Relaxed point defects in Ge2Li4CdTeS6 (Cc)

Each is one defect in a periodic cell, named by the atoms that it adds and removes. Nearby atoms may have rearranged, and its site needn't be the most stable one. Unless it was free, the lattice is the bulk crystal's, which may come from another functional.

One interstitial Te atom (Cd4Ge8Li16S24Te5, charge -2), loosely relaxed in r2SCAN+rVV10:
57
Lattice="-8.8337 -3.391 0.0184 0.7112 0 -10.2443 8.8337 -10.173 -0.0184" pbc="T T T"
S 3.819 -7.738 -10.041
S -4.866 -4.239 -9.873
Ge 4.746 -5.767 -9.669
Ge -4.234 -2.176 -9.605
S 7.773 -8.985 -9.469
Cd -0.563 -1.302 -8.932
Te 0.619 -5.384 -8.836
Cd -0.76 -8.292 -8.669
S -2.043 -6.174 -8.693
Te 3.148 -4.08 -8.659
Te 2.559 -11.133 -8.5
S -2.748 -9.571 -7.904
S -2.752 -2.062 -7.926
Li 3.254 -8.421 -7.823
Li -5.526 -4.899 -7.688
Li 6.844 -8.277 -7.272
Li -2.207 -4.341 -7.276
S 1.035 -1.162 -6.901
S 1.047 -8.026 -6.827
Li -3.5 -7.929 -6.264
Li 1.675 -12.529 -6.243
S 4.817 -9.141 -6.172
Li 1.654 -5.68 -6.22
S -3.926 -5.463 -6.083
Li 5.345 -11.429 -5.793
S -0.307 -4.273 -5.746
S -0.191 -11.219 -5.63
Ge 0.271 -9.102 -5.078
Ge 0.265 -2.258 -5.111
S 3.661 -5.833 -4.923
S -5.334 -2.329 -4.754
Ge 4.167 -7.919 -4.473
S -1.648 -8.195 -4.435
Ge -4.725 -4.413 -4.363
S -1.557 -1.27 -4.318
Cd -1.308 -5.728 -3.903
Cd 7.79 -9.08 -3.617
Te 2.155 -2.395 -3.343
Te 2.073 -8.953 -3.211
S 5.651 -8.085 -2.786
Li 2.884 -5.101 -2.763
Li 2.841 -11.548 -2.712
S -3.254 -4.555 -2.683
Li -2.372 -9.254 -2.346
S 0.567 -5.483 -2.222
Li -2.465 -2.261 -2.234
S 0.768 -12.383 -1.811
S -4.114 -8.137 -1.245
S 4.579 -11.252 -1.132
Li -7.41 -4.39 -1.079
Li 0.997 -7.335 -0.803
Ge -1.04 -4.526 -0.822
S -0.517 -2.249 -0.817
S -0.591 -9.248 -0.631
Li 5.007 -8.957 -0.617
Li -3.805 -5.798 -0.532
Ge -0.023 -11.307 -0.042

One interstitial Te atom (Cd4Ge8Li16S24Te5, charge -1, atomic moments summing to 0.6 μB), loosely relaxed in r2SCAN+rVV10:
57
Lattice="-8.8337 -3.391 0.0184 0.7112 0 -10.2443 8.8337 -10.173 -0.0184" pbc="T T T"
S 3.755 -7.756 -10.008
S -4.948 -4.244 -9.886
Ge 4.647 -5.782 -9.597
Ge -4.263 -2.196 -9.618
S 7.752 -9.006 -9.462
Te 0.341 -5.265 -8.898
Cd -0.546 -1.307 -8.904
S -2.137 -6.124 -8.759
Cd -0.85 -8.285 -8.659
Te 2.543 -11.153 -8.475
Te 3.007 -4.122 -8.543
S -2.749 -2.111 -7.959
S -2.81 -9.559 -7.852
Li 3.203 -8.498 -7.814
Li -5.363 -4.969 -7.653
Li 6.842 -8.262 -7.274
Li -2.141 -4.33 -7.24
S 1.009 -7.941 -6.877
S 1.14 -1.185 -6.943
Li 1.821 -5.643 -6.268
Li 1.76 -12.559 -6.198
S 4.818 -9.145 -6.176
Li -3.488 -7.992 -6.124
S -3.784 -5.478 -5.944
Li 5.383 -11.426 -5.833
S -0.125 -11.194 -5.694
S -0.188 -4.302 -5.74
Ge 0.343 -2.253 -5.16
Ge 0.3 -9.075 -5.122
S 3.703 -5.845 -4.845
S -5.231 -2.348 -4.678
Ge 4.192 -7.944 -4.458
S -1.63 -8.254 -4.4
S -1.483 -1.251 -4.408
Ge -4.641 -4.418 -4.246
Cd -1.35 -5.776 -4.028
Cd 7.804 -9.036 -3.684
Te 2.194 -2.397 -3.323
Te 2.085 -8.949 -3.237
S 5.66 -8.132 -2.773
Li 2.802 -11.542 -2.688
Li 2.907 -5.106 -2.743
S -3.112 -4.589 -2.539
Li -2.574 -2.177 -2.379
Li -2.419 -9.282 -2.29
S 0.574 -5.503 -2.3
S 0.73 -12.346 -1.828
S -4.182 -8.172 -1.172
S 4.537 -11.247 -1.128
Li -7.439 -4.336 -1.14
Ge -0.827 -4.355 -1
Li 0.976 -7.398 -0.863
S -0.617 -2.127 -0.943
S -0.634 -9.245 -0.587
Li 4.969 -8.953 -0.592
Li -3.99 -5.833 -0.537
Ge -0.05 -11.31 -0.028

One interstitial Li atom (Cd4Ge8Li17S24Te4, charge +1), loosely relaxed in r2SCAN+rVV10:
57
Lattice="-8.8337 -3.391 0.0184 0.7112 0 -10.2443 8.8337 -10.173 -0.0184" pbc="T T T"
Ge 0.612 -11.327 -10.214
S 3.947 -7.713 -9.897
S -4.863 -4.339 -9.851
Ge 4.539 -5.612 -9.653
S -1.183 -5.467 -9.454
Ge -4.271 -2.255 -9.547
S 7.665 -8.927 -9.315
Cd -0.765 -1.297 -9.167
Cd -0.711 -7.903 -8.91
Te 2.482 -4.402 -8.571
Te 2.54 -11.174 -8.476
S -2.85 -8.789 -7.942
S -2.784 -2.1 -7.852
Li 3.226 -8.508 -7.786
Li -5.758 -5.119 -7.789
Li 6.634 -7.581 -7.422
Li -2.16 -4.412 -7.386
S 0.989 -7.959 -6.969
S 0.827 -1.114 -6.989
Li 7.367 -10.138 -6.598
S 5.015 -9.054 -6.268
S -3.986 -5.58 -6.265
Li 1.646 -12.541 -6.222
Li 1.646 -5.762 -6.248
Li -3.483 -7.898 -5.79
S -0.295 -4.373 -5.775
Li 5.146 -11.451 -5.733
S -0.29 -11.165 -5.736
Ge 0.254 -9.057 -5.195
Ge 0.24 -2.308 -5.191
S 3.609 -5.891 -4.881
S -5.387 -2.5 -4.688
Ge 4.248 -7.95 -4.503
Ge -4.679 -4.569 -4.465
S -1.551 -1.227 -4.373
S -1.537 -8.119 -4.301
Cd -1.098 -5.673 -3.729
Cd 7.823 -8.976 -3.6
Te 2.184 -9.203 -3.452
Te 2.14 -2.476 -3.441
S 5.651 -8.064 -2.771
S -3.202 -4.663 -2.799
Li 2.819 -5.151 -2.749
Li 2.836 -11.819 -2.581
Li -2.549 -2.395 -2.344
Li -2.498 -9.18 -2.25
S 0.639 -5.762 -1.842
S 0.666 -12.492 -1.699
S -4.315 -7.953 -1.173
S 4.604 -11.339 -1.061
Li 1.342 -7.918 -1.082
Li -7.433 -4.517 -1.081
S -0.558 -2.523 -0.854
Li -3.84 -5.635 -0.681
S -0.612 -9.281 -0.644
Li 5.009 -8.993 -0.617
Ge -0.09 -4.58 -0.12

One interstitial Cd atom (Cd5Ge8Li16S24Te4, charge +2), loosely relaxed in r2SCAN+rVV10:
57
Lattice="-8.8337 -3.391 0.0184 0.7112 0 -10.2443 8.8337 -10.173 -0.0184" pbc="T T T"
S 3.966 -7.891 -9.981
S -4.901 -4.396 -9.904
Ge 4.62 -5.828 -9.683
Ge -4.295 -2.251 -9.647
S 7.642 -8.933 -9.461
S -1.218 -5.585 -9.473
Cd -0.717 -8.037 -8.901
Cd -0.715 -1.164 -8.924
Te 2.502 -11.253 -8.538
Te 2.422 -4.868 -8.534
S -2.831 -8.987 -7.948
Cd -5.858 -5.682 -7.904
S -2.829 -2.171 -7.929
Li 3.172 -8.573 -7.834
Li -1.963 -4.431 -7.473
Li 6.687 -7.841 -7.419
S 0.969 -7.983 -6.972
Li -4.654 -3.308 -6.97
S 0.944 -1.112 -6.905
S 4.903 -9.027 -6.295
S -3.896 -5.525 -6.24
Li 1.572 -12.474 -6.129
Li 1.59 -5.889 -6.051
Li -3.459 -7.985 -5.857
S -0.32 -11.16 -5.768
S -0.249 -4.374 -5.773
Li 5.458 -11.248 -5.731
Ge 0.217 -9.085 -5.21
Ge 0.247 -2.318 -5.133
S 3.606 -5.836 -4.863
S -5.233 -2.474 -4.82
Ge 4.199 -7.928 -4.546
Ge -4.658 -4.561 -4.359
S -1.578 -8.123 -4.332
S -1.499 -1.326 -4.239
Cd -1.094 -5.718 -3.758
Cd 7.744 -9.016 -3.722
Te 2.127 -9.138 -3.451
Te 2.189 -2.5 -3.403
S 5.618 -8.074 -2.825
Li 2.769 -11.733 -2.747
Li 2.847 -5.212 -2.713
S -3.168 -4.697 -2.747
Li -2.498 -9.216 -2.292
Li -2.404 -2.457 -2.227
S 0.629 -5.724 -1.87
S 0.663 -12.497 -1.829
S 4.564 -11.465 -1.206
S -4.317 -8.036 -1.134
Li 1.307 -7.902 -1.108
Li -7.508 -4.495 -1.136
Li 5.019 -9.125 -0.754
S -0.6 -9.3 -0.696
Li -3.85 -5.736 -0.677
S -0.538 -2.515 -0.616
Ge -0.117 -11.371 -0.09
Ge -0.148 -4.636 -0.115

One interstitial Cd atom (Cd5Ge8Li16S24Te4, charge +1, atomic moments summing to 0.6 μB), loosely relaxed in r2SCAN+rVV10:
57
Lattice="-8.8337 -3.391 0.0184 0.7112 0 -10.2443 8.8337 -10.173 -0.0184" pbc="T T T"
S 3.972 -7.911 -9.959
S -4.868 -4.378 -9.935
Ge 4.622 -5.845 -9.651
Ge -4.285 -2.239 -9.638
S 7.616 -8.896 -9.496
S -1.235 -5.578 -9.484
Cd -0.717 -1.148 -8.974
Cd -0.738 -8.018 -8.889
Te 2.513 -11.228 -8.54
Te 2.412 -4.85 -8.543
S -2.828 -9.012 -7.909
Cd -5.881 -5.639 -7.946
S -2.827 -2.158 -7.92
Li 3.164 -8.578 -7.823
Li 6.709 -7.866 -7.408
Li -1.968 -4.439 -7.44
S 0.95 -1.028 -7.084
S 0.963 -8.004 -6.962
Li -4.664 -3.319 -6.959
S 4.897 -9.024 -6.288
Li 1.566 -12.493 -6.173
S -3.932 -5.543 -6.24
Li 1.558 -5.881 -6.062
Li -3.468 -7.969 -5.835
S -0.243 -4.377 -5.803
Li 5.419 -11.266 -5.708
S -0.321 -11.181 -5.737
Ge 0.207 -9.102 -5.195
Ge 0.311 -2.26 -5.122
S 3.58 -5.832 -4.869
S -5.276 -2.516 -4.823
Ge 4.197 -7.914 -4.543
S -1.573 -8.123 -4.315
Ge -4.705 -4.616 -4.321
S -1.584 -1.345 -4.227
Cd -1.057 -5.681 -3.816
Cd 7.707 -9.102 -3.713
Te 2.14 -9.153 -3.452
Te 2.287 -2.552 -3.178
Li 2.789 -11.76 -2.752
S 5.621 -8.029 -2.828
S -3.119 -4.683 -2.779
Li 2.872 -5.205 -2.697
Li -2.458 -9.203 -2.272
Li -2.417 -2.451 -2.254
S 0.636 -5.754 -1.872
S 0.662 -12.475 -1.828
S 4.575 -11.449 -1.203
S -4.276 -8.077 -1.098
Li 1.333 -7.908 -1.107
Li -7.519 -4.469 -1.106
Li 5.016 -9.113 -0.787
Li -3.855 -5.732 -0.751
S -0.583 -9.274 -0.674
S -0.551 -2.538 -0.652
Ge -0.114 -11.355 -0.084
Ge -0.155 -4.652 -0.135

One interstitial Ge atom (Cd4Ge9Li16S24Te4, charge +4), relaxed in r2SCAN+rVV10:
57
Lattice="-8.8337 -3.391 0.0184 0.7112 0 -10.2443 8.8337 -10.173 -0.0184" pbc="T T T"
Ge 0.613 -4.698 -10.24
S 3.793 -7.669 -9.9
S -5.079 -4.47 -9.868
Ge 4.786 -5.747 -9.705
S 7.476 -8.707 -9.528
S -1.24 -5.513 -9.459
Ge -4.462 -2.198 -9.548
Cd -0.643 -7.979 -8.922
Cd -1.159 -0.908 -8.923
Ge 2.137 -2.136 -8.674
Te 2.354 -11.203 -8.477
Te 2.527 -4.68 -8.413
S -2.755 -8.906 -7.941
S -2.954 -2.307 -7.892
Li 3.197 -8.56 -7.775
Li 6.664 -7.752 -7.373
Li -2.158 -4.593 -7.395
S 0.944 -1.061 -7.05
S 1.016 -7.909 -7.004
Li -4.891 -3.395 -6.941
S -4.207 -5.597 -6.402
S 4.948 -9.037 -6.311
Li 1.6 -12.396 -5.985
Li 1.587 -5.855 -5.955
Li -3.477 -7.905 -5.862
Li 5.399 -11.274 -5.789
S -0.306 -11.095 -5.822
S -0.316 -4.406 -5.838
Ge 0.243 -9.022 -5.248
Ge 0.266 -2.403 -5.183
S 3.655 -5.834 -4.875
S -5.201 -2.514 -4.738
Ge 4.223 -7.93 -4.575
Ge -4.7 -4.683 -4.46
S -1.563 -8.087 -4.376
S -1.416 -1.221 -4.425
Cd 7.729 -8.896 -3.759
Cd -1.115 -5.705 -3.756
Te 2.156 -9.096 -3.489
Te 2.16 -2.596 -3.439
Li -2.955 -2.388 -2.87
S 5.577 -8.115 -2.802
S -3.231 -4.748 -2.804
Li 2.752 -11.673 -2.702
Li 2.891 -5.312 -2.715
Li -2.496 -9.227 -2.377
S 0.628 -12.416 -1.855
S 0.615 -5.557 -1.866
Li -7.562 -4.412 -1.402
S -4.279 -7.994 -1.191
Li 1.26 -7.797 -1.214
S 4.569 -11.522 -1.086
Li 4.787 -9.053 -0.755
S -0.613 -9.216 -0.745
Li -3.831 -5.741 -0.707
Ge -0.186 -11.289 -0.138
S -0.211 -2.371 -0.079

One interstitial Ge atom (Cd4Ge9Li16S24Te4, charge +2), loosely relaxed in r2SCAN+rVV10:
57
Lattice="-8.8337 -3.391 0.0184 0.7112 0 -10.2443 8.8337 -10.173 -0.0184" pbc="T T T"
S 3.89 -7.915 -9.937
S -4.968 -4.352 -9.861
Ge 4.495 -5.871 -9.611
Ge -4.245 -2.205 -9.632
S 7.635 -8.916 -9.441
S -1.202 -5.538 -9.383
Cd -0.725 -8.05 -8.855
Cd -0.678 -1.145 -8.839
Ge -4.018 -6.266 -8.649
Te 2.492 -11.28 -8.535
Te 2.503 -4.48 -8.504
S -2.884 -8.998 -7.901
S -2.82 -2.168 -7.932
Li 3.122 -8.631 -7.777
Li 6.674 -7.864 -7.382
Li -1.928 -4.334 -7.338
Li -5.396 -3.866 -7.296
S 1.092 -1.243 -6.997
S 0.961 -7.904 -6.944
S -3.823 -5.583 -6.292
Li 1.408 -12.558 -6.204
S 4.879 -9 -6.245
Li 1.693 -5.785 -6.122
Li 5.377 -11.299 -5.826
S -0.343 -11.086 -5.76
Li -3.45 -8.016 -5.739
S -0.178 -4.357 -5.746
Ge 0.236 -9.03 -5.174
Ge 0.292 -2.262 -5.203
S -5.318 -2.493 -5.011
S 3.594 -5.818 -4.762
Ge 4.188 -7.914 -4.482
Ge -4.682 -4.513 -4.465
S -1.495 -1.274 -4.363
S -1.547 -8.077 -4.261
Cd -1.043 -5.66 -3.763
Cd 7.721 -8.997 -3.733
Te 2.133 -9.163 -3.417
Te 2.188 -2.404 -3.421
S -3.144 -4.557 -2.88
Li 2.761 -11.813 -2.84
S 5.621 -8.049 -2.773
Li 2.801 -5.076 -2.664
Li -2.416 -2.32 -2.328
Li -2.528 -9.182 -2.249
S 0.638 -12.481 -1.836
S 0.616 -5.682 -1.799
S 4.517 -11.432 -1.236
Li 1.262 -7.887 -1.112
Li -7.579 -4.488 -1.109
S -4.363 -7.986 -1.012
Li -3.719 -5.598 -0.865
S -0.634 -9.279 -0.665
Li 5.011 -9.111 -0.716
S -0.642 -2.461 -0.654
Ge -0.127 -11.359 -0.087
Ge -0.136 -4.526 -0.083

One interstitial Ge atom (Cd4Ge9Li16S24Te4, charge +3, atomic moments summing to 0.7 μB), loosely relaxed in r2SCAN+rVV10:
57
Lattice="-8.8337 -3.391 0.0184 0.7112 0 -10.2443 8.8337 -10.173 -0.0184" pbc="T T T"
Ge 0.617 -4.668 -10.228
S 3.895 -7.821 -9.98
S -4.967 -4.346 -10.022
Ge 4.68 -5.807 -9.671
Ge -4.356 -2.197 -9.652
S 7.554 -8.783 -9.516
S -1.252 -5.515 -9.487
Cd -0.703 -7.978 -8.912
Cd -0.967 -0.966 -8.842
Te 2.443 -11.239 -8.537
Te 2.468 -4.935 -8.39
Ge 2.433 -2.217 -8.448
S -2.793 -8.953 -7.941
S -2.919 -2.231 -7.922
Li 3.162 -8.578 -7.835
Li -2.16 -4.524 -7.452
Li 6.672 -7.792 -7.405
S 0.983 -7.918 -6.994
Li -4.879 -3.346 -7.027
S 0.895 -1.053 -6.908
S -4.248 -5.567 -6.462
S 4.903 -9.008 -6.315
Li 1.584 -12.414 -6.018
Li -3.504 -7.898 -5.899
Li 1.514 -5.868 -5.91
Li 5.42 -11.249 -5.789
S -0.318 -11.112 -5.816
S -0.359 -4.362 -5.832
Ge 0.208 -9.035 -5.247
Ge 0.186 -2.339 -5.152
S 3.607 -5.797 -4.88
S -5.213 -2.497 -4.774
Ge 4.187 -7.892 -4.579
Ge -4.783 -4.668 -4.491
S -1.593 -8.078 -4.382
S -1.51 -1.25 -4.28
Cd 7.705 -8.923 -3.76
Cd -1.107 -5.692 -3.763
Te 2.112 -9.081 -3.478
Te 2.094 -2.57 -3.439
S -3.279 -4.82 -2.871
S 5.588 -8.016 -2.844
Li -2.989 -2.468 -2.798
Li 2.765 -11.647 -2.726
Li 2.861 -5.282 -2.702
Li -2.519 -9.149 -2.329
S 0.628 -12.382 -1.881
S 0.595 -5.584 -1.855
Li -7.54 -4.381 -1.352
S 4.599 -11.413 -1.169
Li 1.268 -7.808 -1.166
S -4.353 -7.995 -1.126
Li 4.947 -9.041 -0.798
S -0.62 -9.214 -0.723
Li -3.858 -5.716 -0.714
Ge -0.155 -11.289 -0.129
S -0.083 -2.401 -0.006

One interstitial Ge atom (Cd4Ge9Li16S24Te4, charge +1, atomic moments summing to 0.6 μB), loosely relaxed in r2SCAN+rVV10:
57
Lattice="-8.8337 -3.391 0.0184 0.7112 0 -10.2443 8.8337 -10.173 -0.0184" pbc="T T T"
S 3.891 -7.937 -9.961
S -4.899 -4.331 -9.833
Ge 4.472 -5.865 -9.679
Ge -4.225 -2.179 -9.633
S 7.658 -8.936 -9.442
S -1.231 -5.564 -9.402
Cd -0.747 -8.046 -8.868
Cd -0.636 -1.162 -8.777
Ge -3.899 -6.257 -8.621
Te 2.495 -11.249 -8.523
Te 2.487 -4.517 -8.54
S -2.898 -9.03 -7.955
S -2.82 -2.114 -7.909
Li 3.121 -8.595 -7.796
Li 6.681 -7.874 -7.401
Li -1.901 -4.297 -7.389
Li -5.325 -3.868 -7.264
S 0.945 -7.918 -6.956
S 1.115 -1.213 -6.927
S -3.741 -5.571 -6.427
S 4.873 -8.999 -6.262
Li 1.456 -12.523 -6.166
Li 1.667 -5.782 -6.165
Li 5.347 -11.304 -5.792
Li -3.441 -7.98 -5.816
S -0.35 -11.097 -5.748
S -0.184 -4.338 -5.744
Ge 0.218 -9.03 -5.179
Ge 0.306 -2.258 -5.137
S -5.321 -2.457 -4.958
S 3.596 -5.805 -4.827
Ge 4.185 -7.896 -4.508
Ge -4.725 -4.555 -4.426
S -1.567 -8.065 -4.289
S -1.524 -1.286 -4.345
Cd -1.108 -5.622 -3.764
Cd 7.734 -9.032 -3.716
Te 2.129 -9.136 -3.429
Te 2.07 -2.421 -3.255
Li 2.792 -11.794 -2.826
S 5.624 -8.042 -2.803
S -3.158 -4.55 -2.798
Li 2.744 -5.08 -2.739
Li -2.512 -9.191 -2.282
Li -2.412 -2.339 -2.29
S 0.66 -12.48 -1.818
S 0.584 -5.724 -1.817
S 4.544 -11.385 -1.232
S -4.37 -8.08 -1.135
Li 1.261 -7.898 -1.113
Li -7.583 -4.474 -0.989
Li -3.792 -5.698 -0.883
S -0.637 -9.28 -0.674
Li 5.033 -9.082 -0.725
S -0.652 -2.478 -0.601
Ge -0.112 -11.349 -0.077
Ge -0.144 -4.568 -0.085

S in place of one Li atom (Cd4Ge8Li15S25Te4, charge +1), loosely relaxed in r2SCAN+rVV10:
56
Lattice="-8.8337 -3.391 0.0184 0.7112 0 -10.2443 8.8337 -10.173 -0.0184" pbc="T T T"
Ge 0.663 -11.361 -10.094
S -4.681 -4.131 -9.983
S 3.924 -7.746 -9.893
Ge 4.511 -5.642 -9.662
Ge -4.192 -1.961 -9.479
S 7.662 -8.928 -9.384
S -1.23 -5.589 -9.425
Cd -0.711 -8.017 -8.9
Cd -0.621 -1.21 -8.906
Te 2.474 -4.302 -8.678
Te 2.54 -11.233 -8.303
S -2.878 -8.869 -7.947
Li 3.202 -8.537 -7.782
Li -5.653 -5.089 -7.803
S -2.738 -2.105 -7.842
Li 6.648 -7.705 -7.497
Li -2.107 -4.438 -7.375
S 1.007 -7.869 -6.977
S 0.998 -1.134 -6.93
Li 1.692 -5.672 -6.335
S -3.951 -5.609 -6.284
S 4.963 -8.962 -6.169
Li 1.649 -12.603 -6.036
S -0.19 -11.05 -5.973
Li 5.325 -11.38 -5.788
Li -3.526 -7.942 -5.807
S -0.239 -4.371 -5.808
Ge 0.246 -8.993 -5.228
Ge 0.265 -2.305 -5.196
S 3.507 -5.806 -4.807
S -5.229 -2.443 -4.741
Cd 7.241 -9.082 -4.523
Ge -4.679 -4.573 -4.501
Ge 4.13 -7.857 -4.422
S -1.561 -8.108 -4.333
S -1.559 -1.375 -4.319
Cd -1.083 -5.648 -3.786
Te 2.109 -9.197 -3.425
Te 2.077 -2.273 -3.372
S 5.704 -8.034 -2.842
S -3.196 -4.679 -2.841
Li 2.853 -11.885 -2.655
Li 2.718 -4.916 -2.729
Li -2.725 -2.381 -2.358
Li -2.415 -9.201 -2.266
S 0.589 -5.71 -1.846
S 0.825 -12.789 -1.462
S -4.286 -8.06 -1.203
S 4.498 -11.157 -1.098
Li 1.339 -7.846 -1.094
Li -3.716 -5.797 -0.821
S -0.946 -2.568 -0.76
S -0.507 -9.365 -0.668
Li 5.057 -8.865 -0.687
S -7.441 -4.159 -0.208
Ge -0.224 -4.547 -0.142

S in place of one Li atom (Cd4Ge8Li15S25Te4, charge +3), loosely relaxed in r2SCAN+rVV10:
56
Lattice="-8.8337 -3.391 0.0184 0.7112 0 -10.2443 8.8337 -10.173 -0.0184" pbc="T T T"
Ge 0.655 -11.319 -10.063
S -4.896 -4.126 -10.073
S 3.981 -7.743 -9.895
Ge 4.564 -5.647 -9.611
Ge -4.223 -1.928 -9.574
S 7.721 -9.016 -9.442
S -1.216 -5.551 -9.393
Cd -0.704 -7.99 -8.867
Cd -0.705 -1.31 -8.866
Te 2.512 -4.379 -8.584
Te 2.571 -11.181 -8.338
S -2.835 -8.876 -7.903
S -2.843 -2.253 -7.895
Li 3.225 -8.413 -7.766
Li -5.774 -5.157 -7.793
Li 6.656 -7.737 -7.541
Li -2.114 -4.53 -7.325
S 1.007 -7.83 -6.973
S 0.927 -1.118 -6.909
Li 1.666 -5.674 -6.261
S 4.947 -8.957 -6.17
S -4.05 -5.606 -6.23
Li 1.616 -12.574 -6.083
S -0.177 -11.01 -6.017
Li 5.304 -11.396 -5.791
Li -3.515 -7.945 -5.792
S -0.265 -4.366 -5.709
Ge 0.232 -8.96 -5.243
Ge 0.145 -2.27 -5.2
S 3.51 -5.747 -4.783
S -5.314 -2.441 -4.718
Cd 7.245 -8.987 -4.538
Ge -4.621 -4.488 -4.455
Ge 4.134 -7.824 -4.431
S -1.586 -8.11 -4.334
S -1.571 -1.307 -4.235
Cd -1.111 -5.703 -3.697
Te 2.077 -9.07 -3.408
Te 2.138 -2.472 -3.415
S 5.694 -8.008 -2.846
S -3.204 -4.635 -2.765
Li 3.023 -11.54 -2.738
Li 2.805 -5.341 -2.552
Li -2.448 -9.175 -2.269
Li -2.561 -2.386 -2.274
S 0.581 -5.774 -1.79
S 0.939 -12.425 -1.719
S 4.66 -11.155 -1.113
S -4.283 -8.02 -1.147
S -7.298 -4.115 -1.071
Li 1.324 -7.882 -0.982
S -0.549 -9.363 -0.662
Li 5.09 -8.829 -0.696
Li -3.695 -5.791 -0.747
S -0.742 -2.585 -0.686
Ge -0.131 -4.62 -0.053

S in place of one Li atom (Cd4Ge8Li15S25Te4, charge -1), loosely relaxed in r2SCAN+rVV10:
56
Lattice="-8.8337 -3.391 0.0184 0.7112 0 -10.2443 8.8337 -10.173 -0.0184" pbc="T T T"
S -6.326 -4.669 -10.16
S 3.956 -7.827 -9.96
Ge 4.498 -5.725 -9.632
S -4.39 -4.256 -9.624
Ge -4.085 -2.025 -9.562
S 7.721 -8.88 -9.497
S -1.221 -5.538 -9.392
Cd -0.3 -1.098 -9.062
Cd -0.775 -7.965 -8.827
Te 2.517 -11.263 -8.581
Te 2.41 -4.618 -8.522
S -2.572 -1.861 -7.962
S -2.885 -8.984 -7.914
Li 3.118 -8.611 -7.863
Li -5.787 -5.344 -7.862
Li 6.683 -7.847 -7.455
Li -2.263 -4.265 -7.387
S 0.961 -7.938 -6.934
S 1.022 -1.146 -6.871
S 4.839 -8.927 -6.26
Li 1.674 -12.529 -6.211
Li 1.535 -5.759 -6.169
S -4.005 -5.632 -6.237
Li 5.359 -11.277 -5.864
S -0.279 -11.146 -5.825
Li -3.544 -7.955 -5.814
S -0.336 -4.304 -5.77
Ge 0.213 -9.081 -5.192
Ge 0.21 -2.232 -5.126
S 3.469 -5.756 -4.803
S -5.22 -2.425 -4.844
Ge 4.113 -7.838 -4.507
Ge -4.771 -4.563 -4.49
S -1.583 -8.104 -4.33
S -1.625 -1.272 -4.313
Cd 7.685 -9.007 -3.791
Cd -1.147 -5.637 -3.771
Te 2.136 -9.195 -3.444
Te 1.978 -2.139 -3.257
S 5.609 -7.947 -2.853
S -3.263 -4.683 -2.82
Li 2.8 -11.889 -2.738
Li 2.685 -4.822 -2.715
Li -2.613 -2.417 -2.357
Li -2.494 -9.125 -2.246
S 0.596 -12.355 -1.95
S 0.588 -5.739 -1.866
S 4.541 -11.251 -1.233
S -4.356 -8.011 -1.122
Li 1.336 -7.867 -1.133
S -0.74 -2.599 -0.835
Li 5.082 -8.97 -0.749
Li -3.754 -5.733 -0.743
S -0.613 -9.162 -0.645
Ge -0.085 -11.276 -0.179
Ge -0.175 -4.59 -0.122

S in place of one Li atom (Cd4Ge8Li15S25Te4, charge -3), loosely relaxed in r2SCAN+rVV10:
56
Lattice="-8.8337 -3.391 0.0184 0.7112 0 -10.2443 8.8337 -10.173 -0.0184" pbc="T T T"
S 3.726 -7.634 -10.042
S -4.865 -4.238 -10.019
Ge 4.498 -5.591 -9.569
Ge -4.211 -2.185 -9.629
S 7.731 -9.037 -9.483
S -1.083 -5.424 -9.447
Cd -0.815 -7.77 -8.873
Cd -0.584 -1.437 -8.774
Te 2.547 -11.097 -8.597
Te 2.832 -4.267 -8.2
S -2.64 -9.292 -8.098
Li 3.149 -8.421 -7.857
S -2.846 -2.092 -7.907
Li -5.189 -5.071 -7.807
Li 6.804 -8.063 -7.407
S 0.951 -7.866 -6.909
S 1.124 -0.907 -6.916
S -2.965 -5.652 -6.719
Li 1.81 -12.356 -6.222
S 4.848 -9.041 -6.246
Li -3.397 -8.114 -6.176
Li 1.727 -5.669 -6.133
S -0.072 -4.043 -6.09
Li 5.403 -11.351 -5.806
S -0.19 -11.167 -5.766
S -4.692 -5.966 -5.625
Ge 0.191 -9.042 -5.192
Ge 0.369 -2.121 -5.21
S 3.708 -5.851 -4.806
S -5.221 -2.327 -4.688
Ge 4.175 -7.938 -4.464
Cd -1.329 -5.601 -4.465
S -1.683 -8.247 -4.394
S -1.505 -1.256 -4.326
Ge -4.788 -4.388 -4.052
Cd 7.781 -9.019 -3.731
Te 2.092 -9.121 -3.383
Te 1.955 -2.202 -3.124
S 5.647 -8.092 -2.775
Li 2.665 -4.993 -2.788
S -3.041 -4.573 -2.752
Li 2.829 -11.664 -2.645
S 0.383 -5.68 -2.587
Li -2.604 -9.147 -2.263
Li -2.31 -2.339 -2.175
S 0.67 -12.352 -1.811
Li 1.103 -7.55 -1.318
S 4.621 -11.265 -1.159
S -4.391 -7.926 -1.143
Li -7.691 -4.311 -0.85
S -0.675 -9.184 -0.676
Li 4.931 -8.921 -0.594
Li -3.684 -5.629 -0.61
S -0.53 -2.526 -0.605
Ge 0.202 -4.797 -0.275
Ge -0.145 -11.239 -0.059
